Relaxed crystal structures

Zr2TaN3 (I4/mmm), relaxed in r2SCAN:
{"group": "I4/mmm", "cell": {"a": 3.195, "c": 13.565}, "sites": [["Zr", "4e", 0, 0, 0.3365], ["Ta", "2a", 0, 0, 0], ["N", "2b", 0, 0, 0.5], ["N", "4e", 0, 0, 0.1655]]}

Zr2TaC3 (I4/mmm), relaxed in PBEsol:
{"group": "I4/mmm", "cell": {"a": 3.245, "c": 13.736}, "sites": [["Zr", "4e", 0, 0, 0.3344], ["Ta", "2a", 0, 0, 0], ["C", "2b", 0, 0, 0.5], ["C", "4e", 0, 0, 0.1618]]}
